Relaxed structures: R3m BaTiO3(11-20) on P42/nmc Zn3P2(100)

4 cells of BaTiO3(11-20) on 1 of Zn3P2(100), with [1-10-1] along [010]; the film is strained by +0.0% and −0.3% in the plane and +0.7% along its normal. The learned potential PET-MAD placed the film on the substrate, for up to three pairs of terminations. DFT then relaxed up to 6 Å on each side of the interface, with the rest of the substrate held and the rest of the film rigid, and the same atoms of each slab alone.

The interface (28 Ba, 84 O, 48 P, 28 Ti and 72 Zn atoms), relaxed in r2SCAN+rVV10:
260
Lattice="7.9961 0 0 0 11.3062 0 0 0 57.6" pbc="T T F"
P 3.99 2.56 7.072
P 0.003 3.18 7.119
P 4 8.448 7.189
P 0 8.482 7.171
Zn 1.988 7.54 7.599
Zn 6.008 7.536 7.599
Zn 1.491 1.637 7.907
Zn 6.547 1.628 7.928
Zn 2.529 4.128 7.869
Zn 5.471 4.112 7.873
Zn 3.995 10.134 8.713
Zn 0.003 10.111 8.778
Zn 4.008 1.658 9.289
Zn 0.01 4.201 9.319
P 5.988 5.747 9.359
P 2.014 5.752 9.364
Zn 0.001 7.161 9.377
Zn 4.002 7.196 9.426
P 2.012 11.27 9.366
P 5.982 11.266 9.368
Zn 1.729 1.329 11.346
Zn 6.274 1.325 11.347
P 3.996 2.827 11.296
P 7.995 2.925 11.288
Zn 2.301 4.459 11.343
Zn 5.705 4.453 11.341
P 0.005 8.497 11.324
P 4.004 8.492 11.371
Zn 2.005 9.634 11.38
Zn 6.003 9.634 11.383
Zn 3.998 6.86 13.058
Zn 0 6.96 13.059
P 2.03 0 13.289
P 5.967 0 13.289
Zn 3.998 1.656 13.293
Zn 0 3.997 13.345
P 1.969 5.653 13.35
P 6.028 5.653 13.35
Zn 3.998 9.999 13.579
Zn 0 10.1 13.581
Zn 1.738 1.206 15.318
Zn 6.259 1.206 15.318
P 0 2.788 15.318
P 3.998 2.774 15.318
Zn 2.259 4.346 15.318
Zn 5.737 4.346 15.318
Zn 1.973 7.309 15.318
Zn 6.023 7.309 15.318
P 3.998 8.427 15.318
P 0 8.518 15.318
Zn 3.998 9.999 17.058
Zn 0 10.1 17.056
P 2.03 0 17.348
P 5.967 0 17.348
Zn 3.998 1.656 17.343
Zn 0 3.997 17.291
P 1.969 5.653 17.287
P 6.028 5.653 17.287
Zn 3.998 6.86 17.579
Zn 0 6.96 17.577
Zn 1.739 1.307 19.316
Zn 6.257 1.307 19.316
P 0 2.879 19.316
P 3.998 2.865 19.316
Zn 2.261 4.447 19.316
Zn 5.736 4.447 19.316
P 3.998 8.441 19.316
P 0 8.532 19.316
Zn 2.025 9.65 19.316
Zn 5.971 9.65 19.316
Zn 3.998 6.86 21.054
Zn 0 6.96 21.056
P 2.03 0 21.285
P 5.967 0 21.285
Zn 3.998 1.656 21.29
Zn 0 3.997 21.341
P 1.969 5.653 21.346
P 6.028 5.653 21.346
Zn 3.998 9.999 21.575
Zn 0 10.1 21.577
Zn 1.738 1.206 23.315
Zn 6.259 1.206 23.315
P 0 2.788 23.315
P 3.998 2.774 23.315
Zn 2.259 4.346 23.315
Zn 5.737 4.346 23.315
Zn 1.973 7.309 23.315
Zn 6.023 7.309 23.315
P 3.998 8.427 23.315
P 0 8.518 23.315
Zn 3.989 9.967 25.066
Zn 7.993 10.099 25.087
Zn 7.994 3.931 25.347
P 1.937 5.64 25.276
P 6.061 5.648 25.268
P 2.047 11.301 25.314
P 5.938 11.295 25.308
Zn 3.997 1.658 25.357
Zn 0.005 7.013 25.544
Zn 3.997 6.759 25.58
Zn 1.798 1.27 27.303
Zn 6.212 1.254 27.291
P 3.991 2.896 27.337
Zn 5.786 4.445 27.325
P 3.986 8.337 27.334
P 7.989 8.684 27.26
Zn 5.891 9.69 27.346
P 7.992 2.774 27.38
Zn 2.18 4.437 27.352
Zn 2.088 9.703 27.356
Zn 7.979 6.904 28.71
Zn 3.981 6.498 28.876
Zn 4.054 1.711 29.324
P 1.828 5.638 29.334
P 6.125 5.622 29.316
P 2.119 11.274 29.296
P 5.891 11.256 29.288
Zn 7.972 3.937 29.401
Zn 3.995 9.775 29.405
Zn 0.012 10.127 29.467
O 4.057 8.604 31.015
O 0.045 8.747 30.952
O 4.082 2.658 31.074
O 0.063 2.893 31.063
Ba 2.13 7.023 32.142
Ba 6.131 7.018 32.121
Ba 2.085 1.318 32.206
Ba 6.171 1.331 32.176
Ti 4.178 3.909 32.396
Ti 0.216 3.994 32.476
O 2.087 4.192 32.463
O 6.014 4.189 32.453
Ti 0.182 9.664 32.497
Ti 4.179 9.658 32.494
O 2.063 9.877 32.496
O 6.046 9.88 32.498
O 0.071 5.67 33.621
O 4.075 5.673 33.628
O 0.073 0.01 33.672
O 4.071 0.028 33.65
O 0.101 2.758 33.798
O 4.088 2.759 33.804
O 0.09 8.375 33.755
O 4.091 8.401 33.785
Ti 4.191 1.189 35.135
O 6.06 1.305 35.149
Ti 0.187 6.825 35.127
Ti 4.19 6.812 35.104
O 2.052 6.954 35.131
O 6.061 6.954 35.134
Ti 0.188 1.189 35.161
O 2.053 1.302 35.155
Ba 2.149 4.09 35.189
Ba 6.121 4.09 35.172
Ba 2.136 9.738 35.21
Ba 6.13 9.736 35.208
O 0.096 5.542 36.497
O 4.094 5.545 36.5
O 0.096 11.199 36.522
O 4.095 11.203 36.508
O 0.096 2.715 36.604
O 4.095 2.719 36.606
O 0.098 8.374 36.596
O 4.095 8.38 36.607
Ba 2.126 1.229 37.988
Ba 6.124 1.229 37.988
Ti 0.154 3.975 37.987
Ti 4.152 3.975 37.987
O 2.082 4.132 37.989
O 6.08 4.132 37.989
Ba 2.126 6.882 37.988
Ba 6.124 6.882 37.988
Ti 0.154 9.629 37.987
Ti 4.152 9.629 37.987
O 2.082 9.785 37.989
O 6.08 9.785 37.989
O 0.098 2.758 39.392
O 4.096 2.758 39.392
O 0.1 5.583 39.433
O 4.098 5.583 39.433
O 0.098 8.411 39.392
O 4.096 8.411 39.392
O 0.1 11.236 39.433
O 4.098 11.236 39.433
Ti 0.154 1.149 40.833
Ti 4.152 1.149 40.833
O 2.082 1.305 40.834
O 6.08 1.305 40.834
Ba 2.126 4.055 40.834
Ba 6.124 4.055 40.834
Ti 0.154 6.802 40.833
Ti 4.152 6.802 40.833
O 2.082 6.958 40.834
O 6.08 6.958 40.834
Ba 2.126 9.708 40.834
Ba 6.124 9.708 40.834
O 0.098 5.585 42.237
O 4.096 5.585 42.237
O 0.098 11.238 42.237
O 4.096 11.238 42.237
O 0.1 2.756 42.278
O 4.098 2.756 42.278
O 0.1 8.409 42.278
O 4.098 8.409 42.278
Ba 2.126 1.229 43.679
Ba 6.124 1.229 43.679
Ti 0.154 3.975 43.678
Ti 4.152 3.975 43.678
O 2.082 4.132 43.68
O 6.08 4.132 43.68
Ba 2.126 6.882 43.679
Ba 6.124 6.882 43.679
Ti 0.154 9.629 43.678
Ti 4.152 9.629 43.678
O 2.082 9.785 43.68
O 6.08 9.785 43.68
O 0.098 2.758 45.082
O 4.096 2.758 45.082
O 0.1 5.583 45.124
O 4.098 5.583 45.124
O 0.098 8.411 45.082
O 4.096 8.411 45.082
O 0.1 11.236 45.124
O 4.098 11.236 45.124
Ti 0.186 1.165 46.543
Ti 4.184 1.165 46.543
O 2.067 1.309 46.538
O 6.065 1.309 46.538
Ba 2.13 4.089 46.482
Ba 6.128 4.089 46.482
Ti 0.186 6.818 46.543
Ti 4.184 6.818 46.543
O 2.067 6.962 46.538
O 6.065 6.962 46.538
Ba 2.13 9.742 46.482
Ba 6.128 9.742 46.482
O 0.099 2.756 47.852
O 4.097 2.756 47.852
O 0.099 8.409 47.852
O 4.097 8.409 47.852
O 0.094 0.005 47.998
O 4.092 0.005 47.998
O 0.094 5.659 47.998
O 4.092 5.659 47.998
Ti 0.131 3.877 49.264
Ti 4.129 3.877 49.264
O 2.091 4.242 49.347
O 6.089 4.242 49.347
Ti 0.131 9.53 49.264
Ti 4.129 9.53 49.264
O 2.091 9.895 49.347
O 6.089 9.895 49.347
Ba 2.119 1.272 49.484
Ba 6.117 1.272 49.484
Ba 2.119 6.925 49.484
Ba 6.117 6.925 49.484
O 0.102 2.674 50.519
O 4.101 2.674 50.519
O 0.102 8.327 50.519
O 4.101 8.327 50.519

The strained slab of R3m BaTiO3(11-20) alone (28 Ba, 84 O and 28 Ti atoms), relaxed in r2SCAN+rVV10:
140
Lattice="7.9961 0 0 0 11.3062 0 0 0 33.6" pbc="T T F"
O 0.103 2.618 7.129
O 4.101 2.617 7.129
O 0.102 8.271 7.129
O 4.101 8.271 7.129
Ba 2.111 1.234 8.168
Ba 6.109 1.234 8.168
Ba 2.112 6.888 8.168
Ba 6.11 6.887 8.169
O 2.095 4.193 8.297
O 6.093 4.193 8.297
O 2.093 9.846 8.297
O 6.091 9.846 8.297
Ti 0.113 3.834 8.369
Ti 4.111 3.834 8.369
Ti 0.116 9.487 8.369
Ti 4.114 9.487 8.369
O 0.095 5.621 9.627
O 4.093 5.622 9.627
O 0.094 11.275 9.627
O 4.092 11.275 9.627
O 0.094 2.722 9.793
O 4.092 2.722 9.793
O 0.094 8.375 9.793
O 4.092 8.375 9.793
Ti 0.179 1.122 11.093
Ti 4.177 1.122 11.093
O 2.064 1.266 11.095
O 6.062 1.266 11.095
Ba 2.122 4.048 11.146
Ba 6.12 4.048 11.146
Ti 0.18 6.775 11.093
Ti 4.178 6.775 11.093
O 2.065 6.919 11.095
O 6.063 6.919 11.095
Ba 2.122 9.701 11.146
Ba 6.12 9.701 11.146
O 0.094 5.511 12.479
O 4.092 5.511 12.479
O 0.094 11.164 12.479
O 4.091 11.164 12.479
O 0.095 2.689 12.581
O 4.093 2.689 12.581
O 0.095 8.342 12.581
O 4.093 8.343 12.581
Ba 2.122 1.197 13.954
Ba 6.12 1.197 13.954
Ti 0.15 3.944 13.953
Ti 4.149 3.944 13.953
O 2.079 4.101 13.954
O 6.077 4.101 13.954
Ba 2.122 6.851 13.954
Ba 6.12 6.851 13.954
Ti 0.15 9.597 13.953
Ti 4.149 9.597 13.953
O 2.079 9.754 13.954
O 6.077 9.754 13.954
O 0.095 2.727 15.357
O 4.093 2.727 15.357
O 0.096 5.551 15.398
O 4.094 5.551 15.398
O 0.095 8.38 15.357
O 4.093 8.38 15.357
O 0.096 11.205 15.398
O 4.094 11.205 15.398
Ti 0.15 1.118 16.798
Ti 4.149 1.118 16.798
O 2.079 1.274 16.799
O 6.077 1.274 16.799
Ba 2.122 4.024 16.799
Ba 6.12 4.024 16.799
Ti 0.15 6.771 16.798
Ti 4.149 6.771 16.798
O 2.079 6.927 16.799
O 6.077 6.927 16.799
Ba 2.122 9.677 16.799
Ba 6.12 9.677 16.799
O 0.096 2.725 18.244
O 4.094 2.725 18.244
O 0.095 5.553 18.202
O 4.093 5.553 18.202
O 0.096 8.378 18.244
O 4.094 8.378 18.244
O 0.095 11.206 18.202
O 4.093 11.206 18.202
Ba 2.122 1.197 19.644
Ba 6.12 1.197 19.644
Ti 0.15 3.944 19.643
Ti 4.149 3.944 19.643
O 2.079 4.101 19.645
O 6.077 4.101 19.645
Ba 2.122 6.851 19.644
Ba 6.12 6.851 19.644
Ti 0.15 9.597 19.643
Ti 4.149 9.597 19.643
O 2.079 9.754 19.645
O 6.077 9.754 19.645
O 0.095 2.727 21.047
O 4.093 2.727 21.047
O 0.095 8.38 21.047
O 4.093 8.38 21.047
O 0.096 5.551 21.089
O 4.094 5.551 21.089
O 0.096 11.205 21.089
O 4.094 11.205 21.089
Ba 2.126 4.058 22.448
Ba 6.124 4.058 22.448
Ba 2.126 9.711 22.448
Ba 6.124 9.711 22.448
Ti 0.182 1.134 22.509
Ti 4.18 1.134 22.509
O 2.064 1.278 22.503
O 6.062 1.278 22.503
Ti 0.182 6.787 22.509
Ti 4.18 6.787 22.509
O 2.064 6.931 22.503
O 6.062 6.931 22.503
O 0.096 2.724 23.818
O 4.094 2.724 23.818
O 0.096 8.377 23.818
O 4.094 8.377 23.818
O 0.091 5.627 23.963
O 4.089 5.627 23.963
O 0.091 11.28 23.963
O 4.089 11.28 23.963
Ti 0.127 3.846 25.23
Ti 4.125 3.846 25.23
Ti 0.127 9.499 25.23
Ti 4.125 9.499 25.23
O 2.088 4.211 25.312
O 6.086 4.211 25.312
O 2.088 9.864 25.312
O 6.086 9.864 25.312
Ba 2.115 1.24 25.449
Ba 6.113 1.24 25.449
Ba 2.115 6.894 25.449
Ba 6.113 6.894 25.449
O 0.099 2.643 26.484
O 4.097 2.643 26.484
O 0.099 8.296 26.484
O 4.097 8.296 26.484

The interface (28 Ba, 84 O, 48 P, 28 Ti and 72 Zn atoms), relaxed in r2SCAN+rVV10:
260
Lattice="7.9961 0 0 0 11.3062 0 0 0 57.6" pbc="T T F"
P 1.839 5.68 7.187
P 6.174 5.688 7.193
Zn 0.004 4.202 7.347
P 2.176 11.277 7.287
P 5.828 11.275 7.288
Zn 4.002 1.472 7.573
Zn 4.003 6.363 7.586
Zn 4 9.873 7.564
Zn 0.003 10.644 7.614
Zn 0.013 6.938 7.855
P 0.004 2.759 9.172
Zn 2.233 4.597 9.22
Zn 5.778 4.595 9.22
P 4.011 8.226 9.244
Zn 1.818 1.324 9.327
Zn 6.189 1.324 9.327
P 4.003 2.999 9.281
P 0.014 8.713 9.312
Zn 2.134 9.66 9.437
Zn 5.886 9.661 9.425
Zn 4.002 6.705 11.07
Zn 0.003 7.058 11.092
Zn 4.005 1.707 11.237
Zn 0.009 3.899 11.227
P 2.069 0.017 11.287
P 5.94 0.014 11.285
P 1.908 5.642 11.346
P 6.093 5.642 11.346
Zn 0.008 10.118 11.54
Zn 4.006 10.014 11.61
Zn 1.738 1.206 13.291
Zn 6.259 1.206 13.291
P 0 2.788 13.291
P 3.998 2.774 13.291
Zn 2.259 4.346 13.291
Zn 5.737 4.346 13.291
Zn 1.973 7.309 13.291
Zn 6.023 7.309 13.291
P 3.998 8.427 13.291
P 0 8.518 13.291
Zn 3.998 9.999 15.03
Zn 0 10.1 15.028
P 2.03 0 15.32
P 5.967 0 15.32
Zn 3.998 1.656 15.316
Zn 0 3.997 15.264
P 1.969 5.653 15.259
P 6.028 5.653 15.259
Zn 0 6.96 15.549
Zn 3.998 6.86 15.551
Zn 1.739 1.307 17.289
Zn 6.257 1.307 17.289
P 0 2.879 17.289
P 3.998 2.865 17.289
Zn 2.261 4.447 17.289
Zn 5.736 4.447 17.289
P 3.998 8.441 17.289
P 0 8.532 17.289
Zn 2.025 9.65 17.289
Zn 5.971 9.65 17.289
Zn 3.998 6.86 19.026
Zn 0 6.96 19.028
P 2.03 0 19.257
P 5.967 0 19.257
Zn 3.998 1.656 19.262
Zn 0 3.997 19.314
P 1.969 5.653 19.318
P 6.028 5.653 19.318
Zn 3.998 9.999 19.547
Zn 0 10.1 19.549
Zn 1.738 1.206 21.287
Zn 6.259 1.206 21.287
P 0 2.788 21.287
P 3.998 2.774 21.287
Zn 2.259 4.346 21.287
Zn 5.737 4.346 21.287
Zn 1.973 7.309 21.287
Zn 6.023 7.309 21.287
P 3.998 8.427 21.287
P 0 8.518 21.287
Zn 3.998 9.999 23.026
Zn 0 10.1 23.024
P 2.03 0 23.316
P 5.967 0 23.316
Zn 3.998 1.656 23.312
Zn 0 3.997 23.26
P 1.969 5.653 23.255
P 6.028 5.653 23.255
Zn 3.998 6.86 23.547
Zn 0 6.96 23.546
P 4 8.462 25.249
Zn 1.742 1.309 25.282
Zn 6.236 1.312 25.283
P 3.983 2.856 25.29
P 7.986 2.868 25.263
Zn 5.731 4.431 25.275
Zn 2.274 4.46 25.282
P 7.995 8.532 25.261
Zn 2.018 9.639 25.315
Zn 5.979 9.641 25.303
Zn 0.052 4.081 27.227
P 1.949 5.733 27.244
P 6.006 5.698 27.244
Zn 3.988 7.05 27.158
Zn 7.96 7.113 27.163
P 1.993 0.022 27.273
P 5.931 0.03 27.269
Zn 3.976 1.74 27.315
Zn 3.963 10.074 27.706
Zn 7.963 10.162 27.75
Zn 5.834 4.159 28.963
Zn 2.271 4.372 29.093
Zn 6.33 1.245 29.235
P 3.961 8.369 29.246
Zn 1.778 1.289 29.255
P 0.017 2.942 29.294
Zn 5.957 7.178 29.321
Zn 1.926 7.278 29.305
P 7.919 8.43 29.274
P 3.972 2.78 29.416
O 2.089 5.772 30.838
O 2.046 0.273 30.916
O 6.118 0.268 30.913
O 6.049 5.801 30.879
Ba 4.164 9.964 31.945
Ba 0.164 9.948 32.012
Ba 0.144 4.284 32.136
Ba 4.157 4.27 32.166
Ti 2.221 6.899 32.311
Ti 6.216 6.909 32.327
O 0.082 7.114 32.338
O 4.066 7.121 32.341
Ti 2.218 1.287 32.405
Ti 6.213 1.287 32.408
O 0.079 1.52 32.411
O 4.085 1.46 32.438
O 2.1 8.582 33.504
O 6.089 8.593 33.499
O 2.103 2.953 33.556
O 6.09 2.957 33.561
O 2.123 5.677 33.646
O 2.102 0.01 33.68
O 6.129 0.012 33.682
O 6.119 5.683 33.663
Ti 2.219 9.741 34.996
Ti 6.213 9.742 35.001
O 0.08 9.863 35.022
O 4.08 9.873 35.018
Ba 0.161 1.345 35.109
Ba 4.159 1.342 35.112
Ti 2.207 4.113 35.059
Ti 6.208 4.116 35.062
O 0.088 4.231 35.051
O 4.084 4.235 35.051
Ba 0.165 7.017 35.072
Ba 4.157 7.02 35.072
O 2.123 2.818 36.409
O 6.12 2.818 36.411
O 2.122 8.461 36.384
O 6.116 8.459 36.383
O 2.12 5.638 36.486
O 6.119 5.636 36.489
O 2.122 11.295 36.496
O 6.121 11.293 36.496
Ti 2.178 1.242 37.881
Ti 6.176 1.242 37.881
O 0.108 1.399 37.883
O 4.106 1.399 37.883
Ba 0.152 4.149 37.882
Ba 4.15 4.149 37.882
Ti 2.178 6.895 37.881
Ti 6.176 6.895 37.881
O 0.108 7.052 37.883
O 4.106 7.052 37.883
Ba 0.152 9.802 37.882
Ba 4.15 9.802 37.882
O 2.123 0.025 39.286
O 6.12 0.025 39.286
O 2.124 2.85 39.327
O 6.122 2.85 39.327
O 2.123 5.678 39.286
O 6.12 5.678 39.286
O 2.124 8.503 39.327
O 6.122 8.503 39.327
Ba 0.152 1.322 40.727
Ba 4.15 1.322 40.727
Ti 2.178 4.069 40.727
Ti 6.176 4.069 40.727
O 0.108 4.225 40.728
O 4.106 4.225 40.728
Ba 0.152 6.975 40.727
Ba 4.15 6.975 40.727
Ti 2.178 9.722 40.727
Ti 6.176 9.722 40.727
O 0.108 9.879 40.728
O 4.106 9.879 40.728
O 2.123 2.851 42.131
O 6.12 2.851 42.131
O 2.123 8.505 42.131
O 6.12 8.505 42.131
O 2.124 0.023 42.172
O 6.122 0.023 42.172
O 2.124 5.676 42.172
O 6.122 5.676 42.172
Ti 2.178 1.242 43.572
Ti 6.176 1.242 43.572
O 0.108 1.399 43.574
O 4.106 1.399 43.574
Ba 0.152 4.149 43.573
Ba 4.15 4.149 43.573
Ti 2.178 6.895 43.572
Ti 6.176 6.895 43.572
O 0.108 7.052 43.574
O 4.106 7.052 43.574
Ba 0.152 9.802 43.573
Ba 4.15 9.802 43.573
O 2.123 0.025 44.976
O 6.12 0.025 44.976
O 2.124 2.85 45.018
O 6.122 2.85 45.018
O 2.123 5.678 44.976
O 6.12 5.678 44.976
O 2.124 8.503 45.018
O 6.122 8.503 45.018
Ba 0.156 1.356 46.376
Ba 4.154 1.356 46.376
Ti 2.21 4.085 46.437
Ti 6.208 4.085 46.437
O 0.094 4.229 46.432
O 4.092 4.229 46.432
Ba 0.156 7.009 46.376
Ba 4.154 7.009 46.376
Ti 2.21 9.738 46.437
Ti 6.208 9.738 46.437
O 0.094 9.882 46.432
O 4.092 9.882 46.432
O 2.124 0.022 47.746
O 6.122 0.022 47.746
O 2.124 5.676 47.746
O 6.122 5.676 47.746
O 2.118 2.926 47.892
O 6.116 2.926 47.892
O 2.118 8.579 47.892
O 6.116 8.579 47.892
Ti 2.155 1.144 49.158
Ti 6.153 1.144 49.158
O 0.117 1.509 49.241
O 4.115 1.509 49.241
Ti 2.155 6.797 49.158
Ti 6.153 6.797 49.158
O 0.117 7.162 49.241
O 4.115 7.162 49.241
Ba 0.145 4.192 49.378
Ba 4.143 4.192 49.378
Ba 0.145 9.845 49.378
Ba 4.143 9.845 49.378
O 2.127 5.594 50.413
O 6.125 5.594 50.413
O 2.127 11.247 50.413
O 6.125 11.247 50.413

The interface (28 Ba, 84 O, 48 P, 28 Ti and 72 Zn atoms), relaxed in r2SCAN+rVV10:
260
Lattice="7.9961 0 0 0 11.3062 0 0 0 60.48" pbc="T T F"
P 1.868 5.682 7.938
P 6.143 5.693 7.941
Zn 0.001 4.267 8.068
Zn 4.002 6.515 8.249
Zn 0.012 6.919 8.616
P 0 2.755 9.819
P 4.002 2.763 9.814
P 4.002 8.327 9.829
Zn 2.422 4.658 9.943
Zn 5.589 4.655 9.939
P 0.006 8.652 10.092
Zn 1.945 1.69 10.302
Zn 6.054 1.685 10.296
Zn 2.117 9.416 10.414
Zn 5.89 9.411 10.409
Zn 4.002 6.843 11.664
Zn 0.002 6.969 11.756
P 2.046 0.014 11.94
P 5.97 0.012 11.936
Zn 0.009 3.934 11.912
Zn 4.006 1.81 11.975
P 1.957 5.619 12.072
P 6.043 5.62 12.071
Zn 0.01 10.103 12.28
Zn 4.009 10.144 12.466
Zn 1.738 1.206 14.013
Zn 6.259 1.206 14.013
P 0 2.788 14.013
P 3.998 2.774 14.013
Zn 2.259 4.346 14.013
Zn 5.737 4.346 14.013
Zn 1.973 7.309 14.013
Zn 6.023 7.309 14.013
P 3.998 8.427 14.013
P 0 8.518 14.013
Zn 3.998 9.999 15.752
Zn 0 10.1 15.751
P 2.03 0 16.043
P 5.967 0 16.043
Zn 3.998 1.656 16.038
Zn 0 3.997 15.986
P 1.969 5.653 15.982
P 6.028 5.653 15.982
Zn 3.998 6.86 16.274
Zn 0 6.96 16.272
Zn 1.739 1.307 18.011
Zn 6.257 1.307 18.011
P 0 2.879 18.011
P 3.998 2.865 18.011
Zn 2.261 4.447 18.011
Zn 5.736 4.447 18.011
P 3.998 8.441 18.011
P 0 8.532 18.011
Zn 2.025 9.65 18.011
Zn 5.971 9.65 18.011
Zn 3.998 6.86 19.749
Zn 0 6.96 19.75
P 2.03 0 19.98
P 5.967 0 19.98
Zn 3.998 1.656 19.984
Zn 0 3.997 20.036
P 1.969 5.653 20.041
P 6.028 5.653 20.041
Zn 3.998 9.999 20.27
Zn 0 10.1 20.272
Zn 1.738 1.206 22.009
Zn 6.259 1.206 22.009
P 0 2.788 22.009
P 3.998 2.774 22.009
Zn 2.259 4.346 22.009
Zn 5.737 4.346 22.009
Zn 1.973 7.309 22.009
Zn 6.023 7.309 22.009
P 3.998 8.427 22.009
P 0 8.518 22.009
Zn 3.998 9.999 23.748
Zn 0 10.1 23.747
P 2.03 0 24.039
P 5.967 0 24.039
Zn 3.998 1.656 24.034
Zn 0 3.997 23.982
P 1.969 5.653 23.978
P 6.028 5.653 23.978
Zn 3.998 6.86 24.27
Zn 0 6.96 24.268
Zn 1.739 1.307 26.007
Zn 6.257 1.307 26.007
P 0 2.879 26.007
P 3.998 2.865 26.007
Zn 2.261 4.447 26.007
Zn 5.736 4.447 26.007
P 3.998 8.441 26.007
P 0 8.532 26.007
Zn 2.025 9.65 26.007
Zn 5.971 9.65 26.007
Zn 7.978 6.925 27.709
Zn 4.069 6.959 27.816
P 2.048 11.269 27.934
P 6.005 0.028 27.992
Zn 3.895 1.676 28.041
Zn 7.981 3.965 28.007
P 2.018 5.766 27.973
P 6.046 5.619 28.132
Zn 7.937 9.953 28.329
Zn 4.05 10.026 28.39
Zn 2.24 4.034 29.442
Zn 1.99 7.515 29.749
Zn 6.073 7.473 29.776
Zn 1.081 0.734 29.912
Zn 6 4.054 29.955
Zn 6.156 1.225 30.101
P 4.073 2.818 30.09
P 0.123 2.949 30.12
P 4.037 8.392 30.093
P 0.027 8.501 30.201
Zn 2.366 2.31 31.569
Zn 4.082 10.246 31.565
P 2.045 0.02 31.907
P 6.007 0.093 32.045
Zn 7.946 10.114 31.991
O 2.003 3.239 33.126
O 5.962 3.362 33.059
O 5.998 8.421 33.202
O 2.03 8.475 33.171
Ba 0.004 1.62 34.181
O 0.013 10.046 34.219
Ba 4.098 1.595 34.275
Ba 0.03 7.194 34.306
Ba 4.01 7.181 34.295
Ti 2.043 9.808 34.308
Ti 5.984 9.796 34.291
O 4.008 10.074 34.333
Ti 6.06 4.268 34.515
O 0.018 4.539 34.493
O 3.956 4.546 34.513
Ti 2.053 4.28 34.596
O 1.99 0.284 35.696
O 6.034 0.259 35.727
O 1.989 5.944 35.731
O 5.994 5.972 35.715
O 6.005 3.002 35.818
O 1.995 8.717 35.823
O 6.01 8.728 35.833
O 2.002 3.039 35.873
Ti 2.084 1.43 37.151
Ti 6.099 1.435 37.154
O 3.978 1.586 37.159
O 7.983 1.599 37.18
Ti 2.092 7.167 37.196
Ti 6.092 7.165 37.173
O 3.965 7.269 37.169
O 7.971 7.27 37.174
Ba 0.032 10.043 37.158
Ba 4.041 10.041 37.172
Ba 0.026 4.383 37.262
Ba 4.05 4.38 37.264
O 2.006 0.186 38.554
O 6.005 0.195 38.564
O 2.005 5.869 38.556
O 6.002 5.869 38.554
O 2.005 8.676 38.639
O 6.001 8.683 38.643
O 2.012 3.038 38.657
O 6.007 3.039 38.651
Ba 0.036 1.541 40.024
Ba 4.034 1.541 40.024
Ti 2.063 4.288 40.023
Ti 6.061 4.288 40.023
O 3.991 4.444 40.025
O 7.989 4.444 40.025
Ba 0.036 7.194 40.024
Ba 4.034 7.194 40.024
Ti 2.063 9.941 40.023
Ti 6.061 9.941 40.023
O 3.991 10.097 40.025
O 7.989 10.097 40.025
O 2.007 3.07 41.427
O 6.005 3.07 41.427
O 2.007 8.723 41.427
O 6.005 8.723 41.427
O 2.008 0.242 41.468
O 6.006 0.242 41.468
O 2.008 5.895 41.468
O 6.006 5.895 41.468
Ti 2.063 1.461 42.868
Ti 6.061 1.461 42.868
O 3.991 1.618 42.87
O 7.989 1.618 42.87
Ba 0.036 4.367 42.869
Ba 4.034 4.367 42.869
Ti 2.063 7.114 42.868
Ti 6.061 7.114 42.868
O 3.991 7.271 42.87
O 7.989 7.271 42.87
Ba 0.036 10.021 42.869
Ba 4.034 10.021 42.869
O 2.007 0.244 44.272
O 6.005 0.244 44.272
O 2.008 3.068 44.314
O 6.006 3.068 44.314
O 2.007 5.897 44.272
O 6.005 5.897 44.272
O 2.008 8.722 44.314
O 6.006 8.722 44.314
Ba 0.036 1.541 45.714
Ba 4.034 1.541 45.714
Ti 2.063 4.288 45.713
Ti 6.061 4.288 45.713
O 3.991 4.444 45.715
O 7.989 4.444 45.715
Ba 0.036 7.194 45.714
Ba 4.034 7.194 45.714
Ti 2.063 9.941 45.713
Ti 6.061 9.941 45.713
O 3.991 10.097 45.715
O 7.989 10.097 45.715
O 2.007 3.07 47.118
O 6.005 3.07 47.118
O 2.007 8.723 47.118
O 6.005 8.723 47.118
O 2.008 0.242 47.159
O 6.006 0.242 47.159
O 2.008 5.895 47.159
O 6.006 5.895 47.159
Ba 0.041 4.402 48.518
Ba 4.039 4.402 48.518
Ba 0.041 10.055 48.518
Ba 4.039 10.055 48.518
Ti 2.094 1.477 48.579
Ti 6.092 1.477 48.579
O 3.976 1.621 48.573
O 7.974 1.621 48.573
Ti 2.094 7.13 48.579
Ti 6.092 7.13 48.579
O 3.976 7.274 48.573
O 7.974 7.274 48.573
O 2.008 3.068 49.888
O 6.006 3.068 49.888
O 2.008 8.721 49.888
O 6.006 8.721 49.888
O 2.003 0.318 50.034
O 6.001 0.318 50.034
O 2.003 5.971 50.034
O 6.001 5.971 50.034
Ti 2.039 4.19 51.3
Ti 6.037 4.19 51.3
Ti 2.039 9.843 51.3
Ti 6.037 9.843 51.3
O 0.002 4.554 51.383
O 4 4.554 51.383
O 0.002 10.207 51.383
O 4 10.207 51.383
Ba 0.029 1.584 51.519
Ba 4.027 1.584 51.519
Ba 0.029 7.237 51.519
Ba 4.027 7.237 51.519
O 2.011 2.986 52.555
O 6.009 2.986 52.555
O 2.011 8.639 52.555
O 6.009 8.639 52.555
